Relaxed structures: Sb2Te3 on PdSe2

In the stack, the two sheets are strained by up to about 3% to share a cell.

The stack (Pd14Sb30Se28Te45), relaxed in r2SCAN+rVV10:
117
Lattice="12.7526 0 0 2.5914 18.3234 0 0 0 26.2364" pbc="T T F"
Se 6.124 0.935 6.946
Se 11.076 1.649 7.038
Se 1.022 3.523 7.025
Se 6.003 4.276 7.005
Se 8.691 6.132 7.024
Se 13.656 6.885 6.978
Se 3.587 8.756 7.005
Se 8.549 9.49 7.039
Se 11.244 11.38 7.031
Se 3.439 12.096 7.03
Se 6.142 13.982 7.015
Se 11.105 14.716 7.047
Se 13.799 16.605 7.011
Se 6.022 17.349 7.005
Pd 12.745 -0.001 7.76
Pd 3.839 1.31 7.753
Pd 7.657 2.623 7.778
Pd 11.489 3.924 7.806
Pd 2.562 5.242 7.761
Pd 6.402 6.544 7.789
Pd 10.22 7.849 7.78
Pd 1.297 9.156 7.776
Pd 5.118 10.462 7.776
Pd 8.953 11.774 7.791
Pd 12.778 13.083 7.815
Pd 3.85 14.379 7.764
Pd 7.674 15.702 7.769
Pd 11.511 17.009 7.767
Se 4.253 16.668 8.449
Se 9.207 17.45 8.445
Se 9.327 0.965 8.504
Se 1.551 1.703 8.5
Se 4.245 3.609 8.469
Se 11.929 6.22 8.485
Se 4.101 6.962 8.508
Se 6.806 8.831 8.527
Se 11.75 9.566 8.517
Se 1.713 11.436 8.539
Se 6.649 12.173 8.506
Se 9.347 14.068 8.526
Se 14.314 14.814 8.534
Se 9.189 4.345 8.552
Te 8.897 2.617 11.842
Te 13.118 2.647 11.836
Te 2.603 6.263 11.822
Te 6.868 6.272 11.788
Te 13.361 9.944 11.835
Te 4.834 9.95 11.79
Te 9.098 9.959 11.79
Te 2.829 13.61 11.811
Te 11.334 13.611 11.804
Te 7.081 13.654 11.836
Te 13.533 17.281 11.797
Te 4.661 2.573 11.858
Te 11.089 6.283 11.859
Te 5.061 17.314 11.866
Te 9.29 17.254 11.892
Sb 0.316 0.179 13.544
Sb 6.798 3.848 13.543
Sb 4.766 7.5 13.514
Sb 9.002 7.508 13.538
Sb 2.735 11.165 13.535
Sb 6.987 11.163 13.518
Sb 11.228 11.173 13.525
Sb 13.451 14.829 13.511
Sb 4.563 0.187 13.6
Sb 8.845 0.169 13.554
Sb 2.534 3.846 13.551
Sb 11.045 3.835 13.569
Sb 13.267 7.503 13.564
Sb 4.951 14.836 13.565
Sb 9.202 14.827 13.563
Te 2.463 1.39 15.549
Te 4.678 5.061 15.538
Te 13.187 5.055 15.539
Te 2.65 8.719 15.531
Te 6.887 8.732 15.538
Te 11.145 8.719 15.536
Te 4.877 12.388 15.539
Te 13.375 12.387 15.538
Te 2.842 16.057 15.541
Te 6.735 1.4 15.561
Te 10.974 1.394 15.554
Te 8.922 5.069 15.551
Te 9.121 12.364 15.551
Te 7.097 16.032 15.559
Te 11.358 16.049 15.554
Sb 4.611 2.605 17.543
Sb 8.853 2.604 17.539
Sb 2.582 6.271 17.546
Sb 6.832 6.27 17.539
Sb 11.072 6.278 17.549
Sb 4.804 9.935 17.545
Sb 9.045 9.945 17.538
Sb 13.299 9.938 17.541
Sb 2.763 13.599 17.539
Sb 7.011 13.605 17.539
Sb 11.264 13.602 17.54
Sb 4.974 17.266 17.545
Sb 9.235 17.265 17.546
Sb 13.478 17.262 17.54
Sb 13.101 2.609 17.555
Te 2.675 11.16 19.249
Te 13.402 14.824 19.25
Te 0.282 0.166 19.256
Te 4.531 0.164 19.252
Te 8.781 0.164 19.254
Te 2.496 3.83 19.253
Te 6.749 3.832 19.251
Te 11.004 3.83 19.255
Te 4.707 7.496 19.252
Te 8.963 7.486 19.253
Te 13.213 7.494 19.251
Te 6.927 11.15 19.255
Te 11.179 11.154 19.251
Te 4.902 14.821 19.254
Te 9.149 14.819 19.253
